Relaxed surfaces of AlFe2Rh3 (P-3m1)

Miller indices refer to the conventional cell with roughly a = 4.2 Å, c = 5.2 Å. A slab's termination, or an adsorbate's site, needn't be the most stable one. Unless it was free, the lattice is the bulk crystal's, which may come from another functional.

A (01-12) slab (4 Al, 8 Fe and 12 Rh atoms, net moment 33.7 μB), relaxed in RPBE:
24
Lattice="4.2783 0 0 0 9.0806 0 0 0 20.7818" pbc="T T F"
Al 0 0.006 7.138
Fe 0 6.044 7.116
Fe 0 3.033 7.154
Rh 2.139 1.525 7.273
Rh 2.139 4.534 7.292
Rh 2.139 7.562 7.277
Fe 2.139 0.007 9.287
Rh 0 1.511 9.331
Al 2.139 3.026 9.335
Rh 0 4.548 9.298
Fe 2.139 6.044 9.3
Rh 0 7.564 9.332
Rh 2.139 1.507 11.45
Al 0 6.044 11.447
Fe 0 3.027 11.482
Rh 2.139 4.523 11.484
Rh 2.139 7.56 11.451
Fe 0 9.064 11.495
Rh 0 1.509 13.505
Rh 0 4.537 13.49
Rh 0 7.546 13.509
Fe 2.139 6.038 13.628
Al 2.139 9.065 13.643
Fe 2.139 3.027 13.665

A (01-12) slab with O added as an adsorbate (8 Al, 16 Fe, 1 O and 24 Rh atoms, net moment 67.6 μB), relaxed in RPBE with the first 24 atoms held:
49
Lattice="8.5567 0 0 0 9.0806 0 0 0 20.7818" pbc="T T F"
Al 0 0.006 5.888
Al 4.278 0.006 5.888
Fe 0 3.033 5.904
Fe 4.278 3.033 5.904
Fe 0 6.044 5.866
Fe 4.278 6.044 5.866
Rh 2.139 1.525 6.023
Rh 6.417 1.525 6.023
Rh 2.139 4.534 6.042
Rh 6.417 4.534 6.042
Rh 2.139 7.562 6.027
Rh 6.417 7.562 6.027
Fe 2.139 0.007 8.037
Fe 6.417 0.007 8.037
Rh 0 4.548 8.048
Rh 4.278 4.548 8.048
Fe 2.139 6.044 8.05
Fe 6.417 6.044 8.05
Rh 0 1.511 8.081
Rh 4.278 1.511 8.081
Al 2.139 3.026 8.085
Al 6.417 3.026 8.085
Rh 0 7.564 8.082
Rh 4.278 7.564 8.082
Rh 2.139 1.51 10.197
Rh 6.417 1.506 10.194
Fe 0.007 3.031 10.232
Fe 4.271 3.031 10.232
Rh 2.139 4.516 10.225
Rh 6.417 4.529 10.25
Al 0.008 6.039 10.202
Al 4.27 6.039 10.202
Rh 2.139 7.554 10.201
Rh 6.417 7.564 10.194
Fe 4.28 9.063 10.234
Fe 8.555 9.063 10.234
Rh 0.005 1.501 12.238
Rh 4.274 1.501 12.238
Rh 0.004 7.554 12.246
Rh 4.274 7.554 12.246
Rh 4.363 4.541 12.254
Rh 8.472 4.541 12.254
Fe 6.417 2.987 12.423
Fe 2.139 6.08 12.444
Fe 6.417 6.073 12.386
Al 2.139 9.066 12.381
Al 6.417 9.065 12.387
Fe 2.139 2.974 12.469
O 2.139 4.538 13.5

A (01-12) slab with O added as an adsorbate (8 Al, 16 Fe, 1 O and 24 Rh atoms, net moment 67.5 μB), relaxed in RPBE with the first 24 atoms held:
49
Lattice="8.5567 0 0 0 9.0806 0 0 0 20.7818" pbc="T T F"
Al 0 0.006 5.888
Al 4.278 0.006 5.888
Fe 0 3.033 5.904
Fe 4.278 3.033 5.904
Fe 0 6.044 5.866
Fe 4.278 6.044 5.866
Rh 2.139 1.525 6.023
Rh 6.417 1.525 6.023
Rh 2.139 4.534 6.042
Rh 6.417 4.534 6.042
Rh 2.139 7.562 6.027
Rh 6.417 7.562 6.027
Fe 2.139 0.007 8.037
Fe 6.417 0.007 8.037
Rh 0 4.548 8.048
Rh 4.278 4.548 8.048
Fe 2.139 6.044 8.05
Fe 6.417 6.044 8.05
Rh 0 1.511 8.081
Rh 4.278 1.511 8.081
Al 2.139 3.026 8.085
Al 6.417 3.026 8.085
Rh 0 7.564 8.082
Rh 4.278 7.564 8.082
Rh 2.134 1.514 10.205
Rh 6.418 1.502 10.192
Fe 0.003 3.024 10.22
Fe 4.271 3.032 10.237
Rh 2.135 4.517 10.229
Rh 6.413 4.528 10.229
Al 0.007 6.048 10.191
Al 4.271 6.036 10.213
Rh 2.134 7.552 10.208
Rh 6.417 7.567 10.191
Fe 0 9.065 10.245
Fe 4.274 9.062 10.232
Rh 0.01 1.519 12.246
Rh 4.268 1.489 12.236
Rh 8.461 4.546 12.212
Rh 4.269 7.567 12.247
Rh 4.386 4.538 12.267
Rh 0.01 7.54 12.25
Fe 6.41 2.987 12.409
Fe 6.409 6.078 12.373
Al 2.129 9.066 12.387
Al 6.423 9.065 12.387
Fe 2.133 3.018 12.494
Fe 2.135 6.03 12.469
O 2.643 4.537 13.51

A (01-12) slab (8 Al, 16 Fe and 24 Rh atoms, net moment 67.1 μB), relaxed in RPBE with the first 24 atoms held:
48
Lattice="8.5567 0 0 0 9.0806 0 0 0 20.7818" pbc="T T F"
Al 0 0.006 5.888
Al 4.278 0.006 5.888
Fe 0 3.033 5.904
Fe 4.278 3.033 5.904
Fe 0 6.044 5.866
Fe 4.278 6.044 5.866
Rh 2.139 1.525 6.023
Rh 6.417 1.525 6.023
Rh 2.139 4.534 6.042
Rh 6.417 4.534 6.042
Rh 2.139 7.562 6.027
Rh 6.417 7.562 6.027
Fe 2.139 0.007 8.037
Fe 6.417 0.007 8.037
Rh 0 4.548 8.048
Rh 4.278 4.548 8.048
Fe 2.139 6.044 8.05
Fe 6.417 6.044 8.05
Rh 0 1.511 8.081
Rh 4.278 1.511 8.081
Al 2.139 3.026 8.085
Al 6.417 3.026 8.085
Rh 0 7.564 8.082
Rh 4.278 7.564 8.082
Rh 2.14 1.505 10.199
Rh 6.418 1.504 10.197
Fe 0.001 3.027 10.234
Fe 4.279 3.027 10.234
Rh 2.14 4.524 10.237
Rh 6.418 4.523 10.234
Al 0.001 6.044 10.199
Al 4.28 6.044 10.199
Rh 2.14 7.56 10.203
Rh 6.418 7.563 10.202
Fe 0.002 9.063 10.247
Fe 4.279 9.063 10.247
Rh 0.002 4.537 12.241
Rh 4.279 4.537 12.243
Rh 0.001 1.507 12.256
Rh 4.28 1.507 12.255
Rh 0.002 7.545 12.261
Rh 4.279 7.545 12.26
Fe 2.141 3.027 12.414
Fe 6.419 3.023 12.41
Fe 2.141 6.033 12.377
Fe 6.419 6.036 12.373
Al 2.141 9.066 12.392
Al 6.419 9.066 12.393
